Relaxed point defects in AsS2 (P21)

Each is one defect in a periodic cell, named by the atoms that it adds and removes. Nearby atoms may have rearranged, and its site needn't be the most stable one. Unless it was free, the lattice is the bulk crystal's, which may come from another functional.

Ge in place of one As atom (As23GeS48, charge +1), loosely relaxed in r2SCAN+rVV10:
72
Lattice="0 -10.0069 0 -9.3776 0 7.586 -12.0844 0 -7.638" pbc="T T T"
As -11.607 -4.808 -6.47
S -11.625 -7.091 -6.15
S -10.637 -9.902 -5.967
S -9.757 -1.717 -5.775
S -14.693 -5.146 -5.006
S -13.189 -2.119 -5.047
As -12.678 -9.971 -4.784
Ge -10.043 -6.665 -4.514
S -10.645 -4.53 -4.431
As -16.167 -2.024 -3.574
As -8.982 -2.016 -3.594
S -15.607 -9.876 -3.329
S -8.417 -9.886 -3.324
As -6.662 -5.023 -2.855
As -13.862 -4.941 -2.867
S -13.256 -7.07 -2.659
S -6.07 -7.151 -2.598
S -4.679 -0.253 -2.57
S -11.834 -0.157 -2.638
S -18.17 -2.055 -2.405
S -3.872 -2.116 -2.381
S -11.001 -2 -2.416
S -9.576 -7.054 -2.267
S -16.683 -6.803 -1.901
S -8.869 -5.181 -1.918
S -15.899 -4.929 -1.639
As -14.704 -9.891 -1.203
As -7.56 -9.926 -1.184
S -14.435 -2.101 -0.863
S -7.316 -2.149 -0.873
As -19.023 -6.979 -0.675
As -12.285 -7.145 -0.548
As -5.142 -7.146 -0.47
S -19.12 -4.772 -0.289
S -11.905 -4.949 -0.194
S -4.886 -4.923 -0.153
S -16.587 -9.887 0.146
S -9.463 -9.924 0.148
S -2.341 -9.914 0.169
As -16.362 -2.102 0.468
As -9.232 -2.139 0.464
As -2.09 -2.124 0.487
S -14.152 -7.064 0.812
S -7.085 -7.108 0.823
As -13.77 -4.854 1.181
As -6.786 -4.884 1.164
S -12.84 -10.003 1.658
S -5.735 -9.969 1.673
S -12.013 -1.851 1.866
S -4.868 -1.796 1.888
S -17.385 -7.035 2.108
S -10.437 -7.15 2.421
S -3.358 -7.03 2.417
S -16.599 -5.175 2.49
S -9.644 -5.281 2.614
S -15.42 -2.119 2.575
S -8.279 -2.146 2.579
As -7.766 -9.993 2.849
As -14.85 -9.98 2.856
S -12.967 -4.938 3.335
S -5.954 -4.895 3.31
As -5.418 -7.063 3.484
As -12.461 -7.111 3.557
As -11.231 -2.108 4.048
S -10.693 -9.95 4.28
As -8.847 -4.956 4.758
S -6.95 -0.222 5.013
S -8.254 -7.119 5.117
S -11.679 -6.892 5.752
S -10.829 -5.047 5.993
As -9.825 -9.899 6.41
S -9.536 -2.112 6.767

Ge in place of one As atom (As23GeS48, atomic moments summing to 0.7 μB), relaxed in r2SCAN+rVV10:
72
Lattice="0 -10.0069 0 -9.3776 0 7.586 -12.0844 0 -7.638" pbc="T T T"
S -12.003 -7.207 -6.798
Ge -11.706 -4.998 -6.338
S -10.603 -9.977 -5.976
S -9.76 -1.819 -5.753
S -8.255 -7.064 -5.218
S -14.528 -5.165 -5.059
S -13.165 -2.156 -5.094
As -12.629 -10 -4.814
S -10.798 -4.896 -4.227
As -10.251 -7.061 -4.016
As -8.982 -2.057 -3.577
As -16.139 -2.049 -3.615
S -15.595 -9.894 -3.368
S -8.444 -9.898 -3.334
As -13.702 -4.941 -2.881
As -6.597 -4.949 -2.881
S -13.198 -7.105 -2.63
S -6.047 -7.101 -2.616
S -11.84 -0.234 -2.645
S -4.683 -0.221 -2.613
S -18.147 -2.08 -2.443
S -10.998 -2.078 -2.419
S -3.853 -2.074 -2.415
S -16.565 -6.785 -1.927
S -9.423 -6.826 -1.846
S -8.61 -4.961 -1.674
S -15.746 -4.93 -1.715
As -14.733 -9.87 -1.233
As -7.575 -9.873 -1.204
S -14.422 -2.078 -0.892
S -7.267 -2.084 -0.862
As -19.477 -7.053 -0.496
As -12.271 -7.123 -0.512
As -5.117 -7.115 -0.5
S -11.989 -4.904 -0.198
S -4.844 -4.897 -0.185
S -19.254 -4.84 -0.192
S -16.616 -9.895 0.114
S -9.458 -9.899 0.143
S -2.305 -9.914 0.148
As -16.347 -2.109 0.426
As -9.19 -2.113 0.45
As -2.043 -2.132 0.431
S -14.196 -7.082 0.806
S -7.033 -7.084 0.83
As -13.875 -4.866 1.145
As -6.718 -4.868 1.172
S -12.852 -9.955 1.632
S -5.692 -9.959 1.654
S -12.009 -1.797 1.826
S -4.849 -1.802 1.85
S -10.448 -7.059 2.371
S -3.237 -7.031 2.362
S -15.411 -2.109 2.544
S -16.802 -5.21 2.553
S -9.629 -5.199 2.568
S -8.257 -2.111 2.569
As -14.874 -9.961 2.816
As -7.71 -9.965 2.842
S -13.016 -4.892 3.278
S -5.838 -4.891 3.299
As -12.464 -7.052 3.526
As -5.257 -7.042 3.545
As -11.22 -2.053 4.002
S -10.677 -9.898 4.252
As -8.824 -4.957 4.731
S -8.276 -7.105 5.001
S -6.898 -0.229 4.998
S -11.679 -6.801 5.707
S -10.848 -4.95 5.92
As -9.802 -9.884 6.38
S -9.5 -2.1 6.709

Ge in place of one As atom (As23GeS48, charge -1), relaxed in r2SCAN+rVV10:
72
Lattice="0 -10.0069 0 -9.3776 0 7.586 -12.0844 0 -7.638" pbc="T T T"
S -12.006 -7.099 -6.785
Ge -11.791 -4.754 -6.523
S -10.621 -9.897 -5.96
S -9.808 -1.761 -5.764
S -14.559 -5.262 -5.068
S -13.125 -2.074 -5.005
As -12.648 -9.902 -4.787
S -10.822 -4.817 -4.308
As -10.322 -6.95 -4.102
As -16.145 -2.072 -3.605
As -9.036 -2.048 -3.593
S -15.604 -9.915 -3.357
S -8.457 -9.892 -3.336
As -13.718 -4.978 -2.93
As -6.614 -4.953 -2.872
S -13.172 -7.127 -2.628
S -6.047 -7.104 -2.615
S -11.83 -0.159 -2.615
S -4.683 -0.229 -2.6
S -18.158 -2.094 -2.441
S -3.849 -2.081 -2.402
S -11.037 -2.031 -2.414
S -16.568 -6.84 -1.908
S -9.462 -6.812 -1.897
S -15.741 -4.986 -1.724
S -8.614 -4.973 -1.661
As -14.745 -9.873 -1.225
As -7.593 -9.872 -1.216
S -14.438 -2.086 -0.884
S -7.28 -2.085 -0.87
As -12.229 -7.112 -0.517
As -5.107 -7.131 -0.499
As -19.477 -7.068 -0.448
S -19.185 -4.865 -0.3
S -11.992 -4.889 -0.219
S -4.837 -4.92 -0.164
S -16.629 -9.899 0.127
S -9.469 -9.904 0.144
S -2.272 -9.968 0.175
As -16.363 -2.114 0.434
As -9.196 -2.118 0.449
As -1.9 -2.196 0.514
S -14.172 -7.096 0.798
S -7.022 -7.115 0.831
As -13.873 -4.881 1.133
As -6.724 -4.901 1.191
S -12.846 -9.963 1.643
S -5.681 -9.988 1.653
S -12.003 -1.804 1.851
S -4.837 -1.831 1.856
S -10.444 -7.069 2.335
S -17.654 -7.026 2.345
S -3.313 -7.114 2.388
S -16.795 -5.19 2.556
S -9.588 -5.229 2.561
S -15.42 -2.11 2.551
S -8.262 -2.118 2.567
As -14.87 -9.968 2.829
As -7.703 -9.974 2.836
S -13.001 -4.899 3.263
S -5.852 -4.928 3.319
As -12.447 -7.059 3.509
As -5.308 -7.091 3.583
As -11.21 -2.055 4.03
S -10.664 -9.905 4.283
As -8.767 -4.996 4.756
S -8.272 -7.145 5.008
S -6.888 -0.235 4.989
S -11.661 -6.809 5.679
S -10.828 -4.961 5.891
As -9.787 -9.875 6.425
S -9.407 -2.09 6.761

Si in place of one As atom (As23S48Si, charge -1), loosely relaxed in r2SCAN+rVV10:
72
Lattice="0 -10.0069 0 -9.3776 0 7.586 -12.0844 0 -7.638" pbc="T T T"
S -12.134 -6.944 -6.829
Si -11.545 -4.924 -6.473
S -10.632 -9.857 -5.947
S -9.733 -1.65 -5.705
As -12.87 -0.02 -5.076
S -14.686 -5.217 -5.024
S -12.877 -2.241 -4.908
S -10.906 -4.787 -4.408
As -10.341 -6.971 -4.112
As -16.11 -2.105 -3.676
As -9.042 -1.937 -3.511
S -15.536 -9.959 -3.435
S -8.428 -9.801 -3.269
As -13.839 -4.956 -2.886
As -6.652 -4.901 -2.904
S -13.24 -7.098 -2.665
S -6.118 -7.06 -2.641
S -4.707 -0.178 -2.61
S -11.909 -0.157 -2.539
S -18.073 -2.096 -2.444
S -3.899 -2.031 -2.364
S -10.962 -1.94 -2.24
S -16.671 -6.856 -1.934
S -9.532 -6.724 -1.936
S -15.858 -4.996 -1.704
S -8.678 -4.883 -1.724
As -14.559 -9.925 -1.339
As -7.529 -9.831 -1.157
S -14.374 -2.121 -0.894
S -7.277 -2.05 -0.836
As -12.287 -7.109 -0.552
As -19.583 -7.102 -0.533
As -5.157 -7.099 -0.532
S -19.245 -4.867 -0.256
S -12.048 -4.881 -0.238
S -4.87 -4.888 -0.187
S -16.505 -9.849 0.046
S -9.394 -9.828 0.218
As -16.321 -2.042 0.394
S -2.076 -0.027 0.382
As -9.221 -2.057 0.459
As -1.143 -3.158 0.647
S -14.219 -7.084 0.769
S -7.071 -7.073 0.793
As -13.928 -4.865 1.107
As -6.758 -4.86 1.156
S -12.806 -9.907 1.666
S -5.684 -0.011 1.656
S -4.846 -1.86 1.82
S -11.973 -1.744 1.9
S -10.53 -7.098 2.328
S -17.695 -7.011 2.325
S -3.368 -7.089 2.364
S -9.67 -5.251 2.49
S -16.85 -5.163 2.531
S -15.394 -2.067 2.529
S -8.285 -2.113 2.6
As -14.876 -9.926 2.804
As -7.688 -9.989 2.882
S -13.062 -4.87 3.235
S -5.924 -4.939 3.296
As -5.377 -7.105 3.532
As -12.539 -7.038 3.501
As -11.248 -2.002 4.107
S -10.65 -9.907 4.473
As -8.853 -4.967 4.643
S -8.375 -7.133 4.981
S -6.812 -0.242 5.004
S -11.731 -6.778 5.66
S -10.901 -4.92 5.765
As -9.717 -9.99 6.641
S -9.047 -2.188 6.809

Si in place of one As atom (As23S48Si, charge +1), loosely relaxed in r2SCAN+rVV10:
72
Lattice="0 -10.0069 0 -9.3776 0 7.586 -12.0844 0 -7.638" pbc="T T T"
S -11.777 -6.978 -6.676
As -11.534 -4.676 -6.507
S -10.669 -9.958 -6.002
S -9.781 -1.768 -5.762
S -8.357 -7.166 -5.238
S -14.68 -5.128 -5.174
S -13.227 -2.09 -5.078
As -12.701 -9.953 -4.809
As -10.561 -7.09 -4.454
S -10.808 -4.846 -4.35
As -16.165 -2.019 -3.607
As -9.039 -2.042 -3.558
S -15.624 -9.865 -3.366
S -8.436 -9.921 -3.296
As -13.855 -4.78 -3.059
S -13.18 -6.917 -2.767
As -6.974 -5.112 -2.726
S -11.873 -0.162 -2.657
S -4.699 -0.313 -2.587
S -6.225 -7.201 -2.546
S -3.854 -2.157 -2.369
S -18.158 -2.044 -2.417
S -11.064 -2.016 -2.432
S -16.551 -6.792 -1.904
S -15.763 -4.912 -1.714
S -9.944 -6.978 -1.62
S -8.955 -5.135 -1.437
As -7.591 -9.964 -1.151
As -14.722 -9.847 -1.237
Si -12.029 -6.43 -1.009
S -14.449 -2.065 -0.908
S -7.329 -2.177 -0.836
As -5.173 -7.171 -0.47
As -19.173 -7.029 -0.526
S -11.946 -4.466 -0.276
S -4.864 -4.956 -0.184
S -18.982 -4.805 -0.19
S -16.592 -9.863 0.135
S -2.351 -9.881 0.127
S -9.491 -9.968 0.18
As -16.371 -2.088 0.401
As -2.098 -2.093 0.432
S -13.297 -7.252 0.542
As -9.226 -2.174 0.53
S -7.031 -7.113 0.909
As -13.712 -5.066 1.123
As -6.721 -4.879 1.192
S -5.738 -9.97 1.659
S -12.811 -0.093 1.665
S -11.995 -1.939 1.905
S -4.88 -1.803 1.859
S -10.256 -7.094 2.429
S -3.305 -7.035 2.372
S -15.44 -2.189 2.523
S -8.256 -2.138 2.625
S -16.97 -5.307 2.659
S -9.541 -5.209 2.659
As -14.833 -0.055 2.832
As -7.751 -9.978 2.861
S -12.943 -5.004 3.266
S -5.856 -4.886 3.327
As -12.296 -7.142 3.526
As -5.322 -7.051 3.548
As -11.202 -2.126 4.076
S -10.703 -9.947 4.256
As -8.754 -4.928 4.814
S -6.924 -0.201 5.017
S -8.177 -7.081 5.098
S -11.618 -6.875 5.733
S -10.788 -5.019 5.981
As -9.833 -9.849 6.374
S -9.528 -2.061 6.744

Si in place of one As atom (As23S48Si, atomic moments summing to 0.6 μB), loosely relaxed in r2SCAN+rVV10:
72
Lattice="0 -10.0069 0 -9.3776 0 7.586 -12.0844 0 -7.638" pbc="T T T"
S -12.113 -6.956 -6.846
Si -11.542 -4.937 -6.487
S -10.612 -9.837 -5.996
S -9.767 -1.649 -5.738
S -8.314 -6.994 -5.253
As -12.947 -0.016 -5.333
S -14.683 -5.203 -5.029
S -12.924 -2.228 -4.984
S -10.914 -4.771 -4.424
As -10.338 -6.952 -4.106
As -16.095 -2.094 -3.671
As -8.988 -1.934 -3.57
S -15.537 -9.943 -3.41
S -8.474 -9.801 -3.269
As -13.848 -4.942 -2.887
As -6.632 -4.907 -2.893
S -13.248 -7.079 -2.657
S -6.107 -7.065 -2.63
S -4.728 -0.177 -2.58
S -18.064 -2.099 -2.455
S -3.92 -2.03 -2.317
S -11.051 -1.939 -2.311
S -11.776 -0.134 -2.329
S -16.669 -6.849 -1.93
S -9.53 -6.708 -1.935
S -15.862 -4.987 -1.701
S -8.665 -4.874 -1.721
As -14.679 -9.873 -1.267
As -7.551 -9.838 -1.144
S -14.407 -2.075 -0.861
S -7.293 -2.057 -0.834
As -19.532 -7.087 -0.54
As -12.305 -7.092 -0.54
As -5.146 -7.104 -0.524
S -19.243 -4.85 -0.265
S -12.042 -4.875 -0.218
S -4.864 -4.893 -0.18
S -16.585 -9.863 0.079
S -9.408 -9.845 0.242
S -2.05 -9.99 0.335
As -16.347 -2.067 0.419
As -9.197 -2.069 0.516
As -1.162 -3.236 0.603
S -14.224 -7.067 0.783
S -7.066 -7.077 0.795
As -13.925 -4.849 1.13
As -6.754 -4.865 1.157
S -5.667 -0.003 1.635
S -12.814 -9.911 1.704
S -4.812 -1.844 1.815
S -11.991 -1.751 1.948
S -10.536 -7.119 2.327
S -3.357 -7.076 2.359
S -9.662 -5.28 2.483
S -16.832 -5.154 2.537
S -15.41 -2.062 2.55
S -8.263 -2.111 2.619
As -14.878 -9.922 2.83
As -7.656 -9.973 2.868
S -13.052 -4.871 3.253
S -5.919 -4.937 3.297
As -5.365 -7.099 3.529
As -12.543 -7.044 3.5
As -11.277 -2.036 4.146
S -10.676 -9.92 4.497
As -8.837 -5 4.625
S -8.346 -7.155 4.981
S -6.794 -0.238 4.99
S -11.725 -6.798 5.657
S -10.881 -4.949 5.753
As -9.616 -0.043 6.55
S -9.036 -2.242 6.762

Sn in place of one As atom (As23S48Sn, charge -1), relaxed in r2SCAN+rVV10:
72
Lattice="0 -10.0069 0 -9.3776 0 7.586 -12.0844 0 -7.638" pbc="T T T"
S -11.955 -7.167 -6.805
Sn -11.823 -4.626 -6.549
S -10.621 -9.909 -5.969
S -9.83 -1.784 -5.754
S -8.261 -7.035 -5.222
S -14.567 -5.251 -5.051
S -13.164 -2.025 -5.002
As -12.635 -9.863 -4.783
S -10.765 -4.807 -4.19
As -10.3 -6.951 -4.071
As -16.162 -2.072 -3.6
As -9.056 -2.07 -3.578
S -15.626 -9.912 -3.35
S -8.477 -9.908 -3.345
As -13.719 -4.978 -2.907
As -6.594 -4.968 -2.858
S -13.165 -7.128 -2.628
S -6.011 -7.115 -2.61
S -4.701 -0.233 -2.606
S -11.833 -0.142 -2.609
S -18.18 -2.081 -2.443
S -3.859 -2.081 -2.399
S -11.068 -2.027 -2.416
S -16.537 -6.867 -1.92
S -9.414 -6.851 -1.863
S -15.739 -5.005 -1.713
S -8.577 -5.008 -1.623
As -14.761 -9.872 -1.223
As -7.611 -9.871 -1.226
S -14.45 -2.087 -0.886
S -7.285 -2.082 -0.864
As -19.442 -7.086 -0.475
As -12.231 -7.116 -0.516
As -5.079 -7.133 -0.49
S -19.069 -4.893 -0.379
S -11.998 -4.891 -0.221
S -4.816 -4.918 -0.158
S -16.643 -9.91 0.129
S -9.483 -9.91 0.14
S -2.295 -9.913 0.164
As -16.372 -2.125 0.435
As -9.204 -2.123 0.447
As -1.933 -2.15 0.511
S -14.175 -7.101 0.797
S -6.995 -7.12 0.838
As -13.88 -4.885 1.133
As -6.704 -4.904 1.194
S -12.867 -9.973 1.639
S -5.695 -9.979 1.652
S -12.019 -1.81 1.849
S -4.853 -1.821 1.862
S -10.448 -7.073 2.316
S -3.299 -7.11 2.378
S -9.585 -5.237 2.541
S -16.778 -5.201 2.569
S -15.433 -2.12 2.552
S -8.275 -2.115 2.567
As -14.892 -9.973 2.824
As -7.719 -9.971 2.836
S -12.995 -4.902 3.257
S -5.843 -4.935 3.328
As -12.45 -7.065 3.496
As -5.296 -7.102 3.575
As -11.222 -2.045 4.029
S -10.689 -9.893 4.267
As -8.746 -5.011 4.725
S -8.267 -7.161 4.984
S -6.911 -0.222 4.991
S -11.65 -6.815 5.664
S -10.816 -4.967 5.869
As -9.822 -9.826 6.413
S -9.437 -2.054 6.768

Sn in place of one As atom (As23S48Sn, charge +1), loosely relaxed in r2SCAN+rVV10:
72
Lattice="0 -10.0069 0 -9.3776 0 7.586 -12.0844 0 -7.638" pbc="T T T"
S -12.102 -7.3 -6.782
Sn -12.021 -4.984 -5.981
S -10.561 -0.054 -6.033
S -9.69 -1.881 -5.758
S -13.162 -2.336 -5.297
S -8.277 -7.063 -5.182
S -14.519 -5.089 -4.997
As -12.58 -0.149 -4.931
As -10.196 -7.114 -3.875
S -10.732 -4.922 -3.926
As -8.932 -2.075 -3.563
As -16.171 -2.038 -3.649
S -15.571 -9.901 -3.411
S -8.445 -9.907 -3.346
As -6.57 -4.952 -2.836
As -13.623 -4.896 -2.664
S -11.878 -0.322 -2.741
S -13.231 -7.098 -2.585
S -6.004 -7.103 -2.597
S -4.698 -0.21 -2.638
S -10.982 -2.124 -2.451
S -18.172 -2.039 -2.472
S -16.533 -6.773 -1.906
S -9.333 -6.907 -1.724
S -15.749 -4.908 -1.668
S -8.564 -5.021 -1.588
As -14.719 -9.89 -1.267
As -7.576 -9.857 -1.206
S -14.421 -2.095 -0.911
S -7.277 -2.072 -0.864
As -12.32 -7.154 -0.457
As -5.081 -7.104 -0.475
As -19.57 -6.906 -0.416
S -12.097 -4.9 -0.224
S -4.815 -4.879 -0.18
S -19.582 -4.662 -0.065
S -16.604 -9.904 0.077
S -9.479 -9.89 0.106
S -2.361 -9.889 0.078
As -2.167 -2.112 0.186
As -16.354 -2.12 0.404
As -9.205 -2.097 0.442
S -14.251 -7.095 0.838
S -6.979 -7.063 0.881
As -13.971 -4.871 1.182
As -6.677 -4.839 1.187
S -12.899 -9.929 1.587
S -5.692 -9.934 1.63
S -12.041 -1.767 1.752
S -4.871 -1.789 1.817
S -10.461 -7.014 2.336
S -3.121 -6.991 2.331
S -15.418 -2.111 2.52
S -16.824 -5.208 2.607
S -9.639 -5.156 2.558
S -8.272 -2.067 2.559
As -14.905 -9.957 2.793
As -7.714 -9.922 2.812
S -13.036 -4.87 3.269
S -5.777 -4.854 3.316
As -12.471 -7.032 3.507
As -5.166 -6.99 3.555
As -11.224 -2.015 3.911
S -10.722 -9.843 4.162
As -8.85 -4.892 4.719
S -8.257 -7.021 5.032
S -6.895 -0.177 4.972
S -13.229 -2.06 5.113
S -11.678 -6.787 5.688
S -10.879 -4.923 5.903
As -9.861 -9.811 6.28
S -9.583 -2.041 6.566

Sn in place of one As atom (As23S48Sn, charge +3), loosely relaxed in r2SCAN+rVV10:
72
Lattice="0 -10.0069 0 -9.3776 0 7.586 -12.0844 0 -7.638" pbc="T T T"
S -12.008 -6.975 -6.935
As -11.703 -4.753 -6.787
S -10.771 -9.534 -5.769
S -9.835 -1.344 -5.788
S -14.412 -5.249 -5.191
S -13.138 -2.111 -5.11
S -9.298 -6.291 -5.006
As -13.047 -9.923 -4.854
S -10.607 -4.729 -4.693
As -9.025 -1.865 -3.696
As -16.182 -2.093 -3.647
S -15.648 -9.915 -3.429
S -8.315 -9.786 -3.26
Sn -10.351 -8.155 -3.252
As -13.363 -5.097 -3.12
S -12.779 -7.262 -2.833
As -6.673 -5.091 -2.775
S -11.972 -0.205 -2.594
S -4.7 -0.198 -2.607
S -18.168 -2.091 -2.47
S -6.061 -7.198 -2.448
S -3.863 -2.046 -2.379
S -10.945 -1.945 -2.399
S -16.329 -6.878 -1.948
S -15.304 -5.116 -1.834
S -8.803 -5.138 -1.749
As -14.81 -9.791 -1.268
S -9.241 -7.042 -1.245
As -7.398 -9.969 -0.873
S -7.333 -2.195 -0.859
S -14.495 -2.02 -0.922
As -19.499 -7.108 -0.695
S -19.203 -4.869 -0.499
As -5.014 -7.118 -0.35
S -4.83 -4.874 -0.174
S -11.896 -4.893 -0.132
As -11.957 -7.129 -0.006
S -16.673 -9.819 0.064
S -9.392 -9.938 0.234
S -2.235 -9.886 0.226
As -2.018 -2.143 0.397
As -16.39 -2.036 0.39
As -9.243 -2.187 0.521
S -14.075 -7.094 0.826
S -6.909 -7.078 0.99
As -13.859 -4.835 1.07
As -6.626 -4.843 1.285
S -12.845 -9.956 1.623
S -5.761 -0.01 1.607
S -12.01 -1.796 1.847
S -4.878 -1.849 1.784
S -10.645 -7.117 2.316
S -3.191 -7.084 2.283
S -9.747 -5.276 2.414
S -15.469 -2.053 2.524
S -16.767 -5.609 2.61
S -8.281 -2.161 2.605
As -14.849 -9.929 2.805
As -7.782 -9.994 2.862
S -13.146 -4.87 3.265
S -5.712 -4.909 3.386
As -5.145 -7.077 3.555
As -12.691 -7.044 3.579
As -11.234 -2.037 4.032
S -10.7 -9.87 4.276
As -8.89 -4.99 4.565
S -8.336 -7.147 4.839
S -6.889 -0.227 4.978
S -11.719 -6.78 5.673
S -10.879 -4.928 5.78
As -9.76 -9.839 6.356
S -9.453 -2.043 6.708

Sn in place of one As atom (As23S48Sn, atomic moments summing to 0.7 μB), loosely relaxed in r2SCAN+rVV10:
72
Lattice="0 -10.0069 0 -9.3776 0 7.586 -12.0844 0 -7.638" pbc="T T T"
S -11.988 -7.248 -6.813
Sn -11.835 -4.796 -6.382
S -10.624 -9.991 -5.998
S -9.803 -1.844 -5.765
S -8.266 -7.057 -5.198
S -13.226 -2.118 -5.115
S -14.559 -5.147 -5.025
As -12.643 -9.965 -4.835
S -10.77 -4.866 -4.122
As -10.271 -7.035 -4.006
As -9.028 -2.08 -3.581
As -16.171 -2.044 -3.622
S -15.619 -9.89 -3.376
S -8.483 -9.916 -3.361
As -6.599 -4.954 -2.854
As -13.7 -4.94 -2.841
S -11.864 -0.207 -2.664
S -13.197 -7.105 -2.613
S -6.018 -7.101 -2.595
S -4.713 -0.213 -2.621
S -18.185 -2.06 -2.462
S -11.057 -2.066 -2.442
S -3.872 -2.062 -2.424
S -16.544 -6.802 -1.912
S -9.411 -6.86 -1.828
S -15.749 -4.939 -1.688
S -8.595 -5 -1.629
As -14.757 -9.865 -1.241
As -7.612 -9.867 -1.235
S -14.439 -2.075 -0.901
S -7.295 -2.078 -0.875
As -19.464 -7.06 -0.477
As -12.267 -7.118 -0.492
As -5.095 -7.109 -0.474
S -19.15 -4.856 -0.267
S -12.009 -4.894 -0.194
S -4.834 -4.889 -0.158
S -16.64 -9.903 0.107
S -9.493 -9.899 0.117
S -2.328 -9.867 0.12
As -16.363 -2.118 0.415
As -9.217 -2.11 0.435
As -2.095 -2.086 0.394
S -14.194 -7.082 0.829
S -7.013 -7.087 0.853
As -13.891 -4.864 1.164
As -6.715 -4.869 1.193
S -12.882 -9.945 1.624
S -5.71 -9.948 1.639
S -12.034 -1.785 1.817
S -4.874 -1.793 1.84
S -10.443 -7.04 2.369
S -3.237 -7.023 2.381
S -15.435 -2.11 2.534
S -16.797 -5.211 2.579
S -9.614 -5.186 2.575
S -8.282 -2.095 2.553
As -14.904 -9.961 2.808
As -7.734 -9.951 2.82
S -13.011 -4.878 3.289
S -5.839 -4.892 3.326
As -12.452 -7.038 3.535
As -5.263 -7.047 3.57
As -11.238 -2.036 3.989
S -10.697 -9.879 4.233
As -8.767 -4.961 4.733
S -8.269 -7.114 4.997
S -6.921 -0.204 4.979
S -11.658 -6.784 5.719
S -10.823 -4.934 5.917
As -9.82 -9.85 6.361
S -9.539 -2.081 6.698

Sn in place of one As atom (As23S48Sn, charge +2, atomic moments summing to 0.7 μB), relaxed in r2SCAN+rVV10:
72
Lattice="0 -10.0069 0 -9.3776 0 7.586 -12.0844 0 -7.638" pbc="T T T"
S -11.988 -7.061 -6.911
As -11.667 -4.841 -6.664
S -10.702 -9.773 -5.901
S -9.826 -1.606 -5.788
S -9.002 -6.243 -5.05
S -14.43 -5.306 -5.08
S -13.174 -2.15 -5.108
As -12.899 -9.976 -4.899
S -10.542 -4.947 -4.594
As -9.038 -1.983 -3.653
As -16.172 -2.091 -3.631
S -15.626 -9.926 -3.386
Sn -10.345 -8.081 -3.394
S -8.349 -9.858 -3.292
As -13.597 -5.033 -2.94
As -6.598 -4.997 -2.739
S -11.953 -0.231 -2.656
S -13.048 -7.187 -2.594
S -4.668 -0.177 -2.593
S -6.063 -7.144 -2.542
S -18.171 -2.099 -2.468
S -10.985 -2.006 -2.416
S -3.852 -2.039 -2.382
S -16.479 -6.847 -1.924
S -15.596 -5.015 -1.757
S -8.75 -5.078 -1.72
S -9.281 -6.979 -1.299
As -14.812 -9.842 -1.224
As -7.485 -9.918 -1.008
S -14.461 -2.054 -0.872
S -7.327 -2.145 -0.869
As -19.467 -7.134 -0.661
As -5.044 -7.135 -0.429
S -19.199 -4.89 -0.414
As -12.185 -7.128 -0.326
S -11.935 -4.9 -0.154
S -4.791 -4.91 -0.161
S -16.683 -9.891 0.105
S -9.43 -9.915 0.196
S -2.246 -9.897 0.189
As -2.027 -2.141 0.392
As -9.242 -2.16 0.487
As -16.357 -2.097 0.453
S -14.175 -7.047 0.821
S -6.932 -7.098 0.93
As -13.844 -4.817 1.12
As -6.645 -4.868 1.228
S -5.722 -10 1.625
S -12.835 -9.939 1.629
S -12.016 -1.791 1.838
S -4.869 -1.841 1.818
S -10.56 -7.087 2.322
S -3.234 -7.131 2.349
S -9.685 -5.243 2.471
S -16.658 -5.171 2.603
S -8.283 -2.143 2.577
S -15.442 -2.046 2.579
As -7.741 -9.99 2.845
As -14.827 -9.915 2.825
S -13.078 -4.864 3.289
S -5.757 -4.919 3.34
As -12.547 -7.033 3.545
As -5.225 -7.095 3.553
As -11.226 -2.042 4.017
S -10.677 -9.88 4.253
As -8.844 -4.967 4.61
S -8.291 -7.128 4.874
S -6.896 -0.235 4.984
S -11.683 -6.791 5.69
S -10.837 -4.942 5.839
As -9.766 -9.859 6.345
S -9.464 -2.069 6.7

In in place of one As atom (As23InS48, charge -2), loosely relaxed in r2SCAN+rVV10:
72
Lattice="0 -10.0069 0 -9.3776 0 7.586 -12.0844 0 -7.638" pbc="T T T"
S -11.973 -7.171 -6.836
In -11.734 -4.712 -6.477
S -10.684 -9.869 -5.988
S -9.886 -1.717 -5.712
As -12.928 -9.868 -5.159
S -8.295 -6.999 -5.217
S -14.584 -5.257 -5.012
S -13.073 -2.081 -4.982
S -10.804 -4.773 -4.138
As -10.329 -6.928 -4.045
As -16.144 -2.099 -3.658
As -9.191 -1.993 -3.52
S -15.607 -9.943 -3.413
S -8.528 -9.852 -3.304
As -13.733 -4.97 -2.875
As -6.609 -4.924 -2.859
S -13.163 -7.12 -2.631
S -6.026 -7.077 -2.628
S -4.768 -0.198 -2.62
S -18.136 -2.1 -2.459
S -12.001 -0.11 -2.534
S -3.929 -2.038 -2.368
S -11.113 -1.926 -2.249
S -16.546 -6.882 -1.927
S -9.423 -6.825 -1.847
S -15.763 -5.014 -1.705
S -8.587 -4.98 -1.613
As -14.592 -9.916 -1.341
As -7.61 -9.843 -1.211
S -14.416 -2.118 -0.902
S -7.324 -2.06 -0.853
As -19.454 -7.099 -0.492
As -12.219 -7.114 -0.525
As -5.07 -7.118 -0.517
S -19.114 -4.887 -0.43
S -12.01 -4.876 -0.234
S -4.801 -4.909 -0.161
S -16.562 -9.867 0.067
S -9.455 -9.852 0.194
S -2.127 -9.876 0.331
As -16.369 -2.058 0.382
As -9.257 -2.076 0.445
As -1.461 -2.875 0.561
S -14.175 -7.092 0.786
S -6.974 -7.116 0.827
As -13.889 -4.873 1.118
As -6.697 -4.898 1.19
S -12.873 -9.933 1.649
S -5.702 -0.022 1.64
S -4.863 -1.869 1.825
S -12.033 -1.767 1.889
S -10.462 -7.081 2.295
S -3.295 -7.113 2.371
S -9.563 -5.258 2.504
S -15.459 -2.088 2.527
S -16.815 -5.162 2.578
S -8.321 -2.118 2.584
As -7.717 -9.991 2.849
As -14.939 -9.947 2.792
S -12.996 -4.876 3.236
S -5.835 -4.955 3.318
As -12.456 -7.042 3.486
As -5.293 -7.123 3.568
As -11.28 -1.995 4.093
S -10.733 -9.873 4.393
As -8.707 -5.014 4.696
S -8.28 -7.176 4.968
S -6.869 -0.244 4.981
S -11.643 -6.792 5.64
S -10.797 -4.949 5.775
As -9.779 -9.885 6.545
S -9.227 -2.107 6.775
